Relaxed point defects in HoTaO4 (C2/c)

Each is one defect in a periodic cell, named by the atoms that it adds and removes. Nearby atoms may have rearranged, and its site needn't be the most stable one. Unless it was free, the lattice is the bulk crystal's, which may come from another functional.

Zr in place of one Ho atom (Ho9O40Ta10Zr, charge -1), loosely relaxed in r2SCAN:
60
Lattice="7.1555 5.4506 3.7989 7.1555 -5.4506 3.7989 3.0964 5.4506 -7.6478" pbc="T T T"
O 3.743 5.106 -6.588
O 5.527 3.121 -5.187
O 5.863 5.748 -4.915
Ho 7.589 3.992 -4.799
Ta 4.173 4.375 -4.819
O 2.742 3.175 -4.398
O 7.456 2.237 -3.261
O 10.818 7.728 -3.252
O 11.233 5.103 -3.001
Ta 6 1.109 -2.869
Zr 9.617 1.446 -2.944
Ta 9.427 6.543 -2.889
O 7.59 5.089 -2.767
O 4.597 2.309 -2.556
O 8.026 7.721 -2.546
O 11.425 2.31 -2.285
O 9.153 3.126 -1.37
O 6.143 0.34 -1.097
O 9.58 5.781 -1.102
Ho 7.821 -1.437 -0.996
Ho 4.275 3.989 -0.963
Ta 7.767 4.314 -0.993
Ta 14.739 4.345 -0.992
O 2.541 0.216 -0.911
O 9.424 0.407 -0.894
Ho 11.253 4.041 -0.937
O 5.954 5.776 -0.854
O 12.97 5.793 -0.858
O 6.362 3.13 -0.649
O 13.349 3.164 -0.615
O 3.99 2.276 0.533
O 10.984 2.327 0.622
O 4.495 -0.361 0.818
O 11.332 -0.309 0.808
O 7.919 5.085 0.792
O 14.943 5.102 0.782
Ta 2.504 1.099 0.89
Ta 9.603 1.104 0.906
Ho 6.055 1.433 0.932
Ho 13.073 1.43 0.907
Ho 9.654 6.888 0.928
O 7.804 -0.368 1.049
O 11.362 5.132 1.054
O 8.182 2.277 1.272
O 9.342 -2.346 2.54
O 5.883 3.155 2.492
O 12.868 3.155 2.466
O 9.726 0.31 2.713
Ta 7.985 -1.088 2.841
Ho 7.984 4 2.818
Ta 11.444 4.335 2.852
O 6.163 0.306 2.98
O 6.628 -2.344 3.236
O 10.063 3.106 3.189
O 14.711 2.274 4.376
Ta 13.305 1.101 4.722
Ho 9.818 1.417 4.742
O 11.481 -0.344 4.863
O 11.915 2.297 5.073
O 13.438 0.364 6.526

Zr in place of one Ho atom (Ho9O40Ta10Zr, atomic moments summing to 0.8 μB), loosely relaxed in r2SCAN:
60
Lattice="7.1555 5.4506 3.7989 7.1555 -5.4506 3.7989 3.0964 5.4506 -7.6478" pbc="T T T"
O 3.809 5.122 -6.578
O 5.512 3.144 -5.151
O 5.859 5.761 -4.934
Ho 7.595 3.998 -4.806
Ta 4.124 4.353 -4.807
O 2.718 3.171 -4.419
O 7.447 2.235 -3.256
O 10.821 7.734 -3.234
O 11.241 5.101 -3.014
Ta 5.98 1.109 -2.87
Zr 9.517 1.441 -2.926
Ta 9.426 6.545 -2.893
O 7.592 5.09 -2.769
O 4.579 2.303 -2.556
O 8.025 7.727 -2.552
O 11.414 2.282 -2.398
O 9.156 3.121 -1.387
O 6.133 0.329 -1.105
O 9.581 5.773 -1.11
Ho 7.789 -1.439 -0.99
Ho 4.289 4 -0.961
Ho 11.253 4.018 -0.964
Ta 7.769 4.317 -0.993
Ta 14.741 4.338 -0.989
O 2.506 0.268 -0.868
O 9.431 0.401 -0.897
O 5.964 5.775 -0.849
O 12.959 5.787 -0.849
O 6.372 3.126 -0.661
O 13.344 3.154 -0.641
O 4.024 2.291 0.571
O 10.993 2.311 0.606
O 4.476 -0.347 0.809
O 11.372 -0.33 0.788
O 7.923 5.088 0.794
O 14.963 5.111 0.784
Ta 2.58 1.112 0.911
Ta 9.604 1.103 0.913
Ho 6.096 1.428 0.932
Ho 13.084 1.43 0.908
Ho 9.636 6.877 0.927
O 7.815 -0.368 1.056
O 11.324 5.121 1.056
O 8.198 2.284 1.263
O 9.358 -2.348 2.544
O 12.86 3.146 2.478
O 5.891 3.158 2.496
O 9.747 0.308 2.706
Ta 7.987 -1.112 2.846
Ho 7.978 3.999 2.83
Ta 11.446 4.327 2.84
O 6.17 0.306 2.977
O 10.055 3.12 3.183
O 6.609 -2.341 3.259
O 14.704 2.284 4.392
Ta 13.3 1.104 4.731
Ho 9.817 1.421 4.748
O 11.493 -0.34 4.876
O 11.908 2.299 5.079
O 13.46 0.381 6.545

Zr in place of one Ho atom (Ho23O96Ta24Zr, charge +1), relaxed in r2SCAN:
144
Lattice="0.5776 -5.4506 11.4567 -6.9629 10.9011 0.02 -6.9629 -10.9011 0.02" pbc="T T T"
O -6.382 -3.163 0.636
O -2.796 2.228 0.627
O -6.382 7.758 0.639
O -9.887 2.31 0.653
O -5.957 -5.81 0.841
O -9.468 -0.328 0.848
O -2.402 -0.315 0.841
O -5.971 5.112 0.836
Zr -7.785 -9.462 0.977
Ta -7.785 -4.344 0.978
Ho -11.27 -4.026 0.983
Ho -4.301 -4.026 0.971
Ta -11.272 1.122 0.973
Ta -4.298 1.12 0.981
Ho -7.786 1.435 0.977
Ta -7.786 6.573 0.976
O -9.614 -5.809 1.115
O -13.172 -0.316 1.113
O -6.104 -0.328 1.108
O -9.599 5.112 1.117
O -5.812 -8.673 1.308
O -9.188 -3.163 1.319
O -2.225 -3.143 1.294
O -5.685 2.309 1.301
O -8.037 -7.787 2.454
O -11.522 -2.287 2.542
O -4.546 -2.301 2.536
O -8.027 3.154 2.542
O -11.123 0.339 2.737
O -4.122 0.334 2.732
O -7.619 -5.137 2.75
O -7.613 5.8 2.754
O -7.795 -10.466 2.946
Ho -5.954 -6.88 2.888
Ta -9.43 -6.578 2.885
Ho -9.433 -1.435 2.89
Ho -2.478 -1.433 2.871
Ta -12.922 -1.109 2.879
Ta -5.953 -1.124 2.882
Ho -5.952 4.028 2.887
Ta -9.435 4.332 2.889
O -11.231 -5.122 3.032
O -4.285 -5.113 3.015
O -7.768 0.337 3.016
O -3.887 -7.76 3.178
O -7.356 -2.308 3.218
O -0.405 -2.267 3.21
O -3.864 3.135 3.182
O -6.204 -8.586 4.441
O -2.71 -3.147 4.446
O -6.189 2.3 4.445
O -9.674 -3.154 4.458
O -5.813 -11.229 4.628
O -2.298 -5.796 4.645
O -5.772 -0.341 4.649
O -9.255 -5.805 4.66
Ta -7.605 -9.767 4.781
Ta -11.075 -4.335 4.808
Ta -4.111 -4.332 4.791
Ho -7.594 -4.022 4.801
Ta -7.598 1.123 4.789
Ho -11.082 1.439 4.798
Ho -4.114 1.436 4.787
Ho -7.596 6.889 4.801
O -5.928 -5.793 4.928
O -9.421 -0.338 4.929
O -2.419 -0.327 4.898
O -5.93 5.112 4.93
O -8.996 -8.577 5.119
O -5.516 -3.15 5.129
O -12.476 -3.145 5.137
O -9.003 2.306 5.129
O -0.868 -2.292 6.349
O -4.354 -7.75 6.353
O -7.836 -2.299 6.368
O -4.356 3.157 6.358
O -7.423 -10.54 6.557
O -10.906 -5.106 6.588
O -3.934 -5.107 6.569
O -7.424 0.344 6.563
Ho -5.758 -12.324 6.688
Ho -9.237 -6.878 6.717
Ho -2.275 -6.879 6.697
Ta -5.754 -6.567 6.707
Ho -5.754 -1.433 6.7
Ta -9.241 -1.117 6.704
Ta -2.269 -1.11 6.685
Ta -5.759 4.339 6.706
O -11.066 0.346 6.843
O -4.081 0.343 6.822
O -7.57 -5.106 6.851
O -7.57 5.81 6.851
O -7.159 -7.747 7.046
O -3.669 -2.296 7.038
O -7.162 3.157 7.04
O -10.645 -2.298 7.054
O -9.475 -8.6 8.283
O -12.962 -3.126 8.308
O -5.989 -3.147 8.285
O -9.482 2.303 8.292
O -5.575 -5.789 8.484
O -9.072 -0.338 8.48
O -2.093 -0.344 8.464
O -5.609 5.123 8.492
Ta -3.921 -9.786 8.601
Ho -7.397 -9.47 8.612
Ta -7.395 -4.327 8.624
Ta -0.425 -4.318 8.607
Ho -10.88 -4.013 8.625
Ho -3.91 -4.014 8.611
Ta -3.915 1.118 8.602
Ho -7.399 1.436 8.607
O -5.728 -0.344 8.746
O -5.743 -11.258 8.751
O -9.222 -5.79 8.764
O -2.217 -5.78 8.761
O -1.825 -3.137 8.949
O -5.319 2.301 8.943
O -5.32 -8.604 8.954
O -8.805 -3.149 8.966
O -7.638 -7.759 10.195
O -11.131 -2.317 10.23
O -4.143 -2.31 10.212
O -7.626 3.182 10.179
O -3.766 -10.572 10.378
O -7.227 -5.114 10.397
O -0.236 -5.017 10.442
O -3.741 0.337 10.376
Ta -5.564 -12.028 10.527
Ho -5.56 -6.886 10.523
Ta -9.04 -6.574 10.531
Ta -2.071 -6.561 10.53
Ho -9.043 -1.422 10.524
Ho -2.075 -1.431 10.505
Ta -5.557 -1.12 10.522
Ho -5.553 4.016 10.519
O -7.374 -10.586 10.663
O -10.872 -5.117 10.68
O -3.87 -5.112 10.672
O -7.38 0.349 10.655
O -10.448 -7.752 10.875
O -3.471 -7.738 10.869
O -6.967 -2.296 10.869
O -6.957 -13.238 10.957

Zr in place of one Ho atom (Ho9O40Ta10Zr, atomic moments summing to 0.8 μB), loosely relaxed in HSE06:
60
Lattice="7.1555 5.4506 3.7989 7.1555 -5.4506 3.7989 3.0964 5.4506 -7.6478" pbc="T T T"
O 3.885 5.099 -6.563
O 5.514 3.141 -5.107
O 5.882 5.775 -4.933
Ho 7.609 4.001 -4.808
Ta 4.118 4.334 -4.802
O 2.701 3.186 -4.44
O 7.502 2.248 -3.351
O 10.834 7.723 -3.228
O 11.26 5.097 -3.02
Ta 5.983 1.094 -2.86
Zr 9.361 1.45 -2.88
Ta 9.428 6.555 -2.895
O 7.61 5.099 -2.769
O 11.395 2.205 -2.55
O 8.03 7.727 -2.557
O 4.53 2.298 -2.464
O 9.166 3.134 -1.413
O 9.582 5.769 -1.123
Ho 7.766 -1.439 -0.982
O 6.076 0.279 -1.05
Ho 4.311 3.995 -0.983
Ho 11.269 4.007 -0.981
Ta 7.776 4.342 -0.988
Ta 14.728 4.36 -0.968
O 9.421 0.424 -0.909
O 6.008 5.771 -0.853
O 13.013 5.752 -0.888
O 2.467 0.338 -0.822
O 6.408 3.123 -0.679
O 13.347 3.148 -0.655
O 4.022 2.299 0.626
O 11.003 2.29 0.568
O 4.417 -0.324 0.814
O 11.389 -0.328 0.772
O 7.923 5.094 0.797
O 15.062 5.13 0.791
Ta 2.64 1.102 0.938
Ta 9.61 1.111 0.917
Ho 6.124 1.437 0.937
Ho 13.093 1.432 0.911
Ho 9.665 6.898 0.93
O 11.246 5.107 1.043
O 7.839 -0.347 1.062
O 8.218 2.291 1.263
O 9.369 -2.303 2.531
O 12.85 3.143 2.462
O 5.891 3.197 2.489
O 9.781 0.335 2.701
Ho 7.978 4.009 2.846
Ta 11.473 4.354 2.81
Ta 7.99 -1.108 2.851
O 6.181 0.325 2.976
O 10.068 3.17 3.186
O 6.609 -2.311 3.26
O 14.703 2.293 4.392
Ta 13.318 1.1 4.74
Ho 9.839 1.433 4.742
O 11.565 -0.329 4.879
O 11.927 2.297 5.066
O 13.51 0.433 6.571

Zr in place of one Ho atom (Ho9O40Ta10Zr, charge -1), loosely relaxed in HSE06:
60
Lattice="7.1555 5.4506 3.7989 7.1555 -5.4506 3.7989 3.0964 5.4506 -7.6478" pbc="T T T"
O 3.744 5.083 -6.574
O 5.517 3.134 -5.178
O 5.83 5.736 -4.913
Ho 7.591 3.986 -4.802
Ta 4.168 4.379 -4.808
O 2.743 3.191 -4.396
O 7.455 2.23 -3.263
O 10.816 7.718 -3.253
Zr 9.665 1.441 -2.955
O 11.225 5.104 -3.006
Ta 6.009 1.105 -2.871
Ta 9.429 6.536 -2.893
O 7.599 5.093 -2.77
O 4.604 2.3 -2.555
O 8.033 7.711 -2.544
O 11.417 2.314 -2.257
O 9.154 3.151 -1.359
O 6.14 0.344 -1.096
O 9.573 5.788 -1.104
Ho 7.812 -1.439 -0.997
Ho 4.277 3.981 -0.955
Ta 7.768 4.321 -0.998
Ta 14.738 4.354 -0.991
O 2.549 0.208 -0.927
O 9.439 0.406 -0.896
Ho 11.253 4.047 -0.931
O 5.962 5.781 -0.854
O 12.979 5.796 -0.861
O 6.367 3.145 -0.649
O 13.353 3.175 -0.609
O 3.981 2.265 0.515
O 10.979 2.316 0.627
O 4.495 -0.374 0.82
O 11.332 -0.31 0.812
O 7.912 5.084 0.787
O 14.933 5.093 0.781
Ta 2.472 1.099 0.876
Ta 9.602 1.096 0.906
Ho 6.043 1.437 0.927
Ho 13.072 1.441 0.908
Ho 9.655 6.889 0.928
O 7.816 -0.371 1.049
O 11.371 5.134 1.054
O 8.187 2.264 1.273
O 9.336 -2.334 2.533
O 5.876 3.163 2.488
O 12.862 3.166 2.469
O 9.72 0.308 2.713
Ta 7.987 -1.08 2.838
Ho 7.985 3.99 2.809
Ta 11.441 4.346 2.855
O 6.173 0.307 2.977
O 6.63 -2.325 3.238
O 10.066 3.115 3.195
O 14.707 2.262 4.375
Ta 13.306 1.091 4.721
Ho 9.82 1.423 4.742
O 11.489 -0.342 4.862
O 11.919 2.28 5.081
O 13.436 0.354 6.524
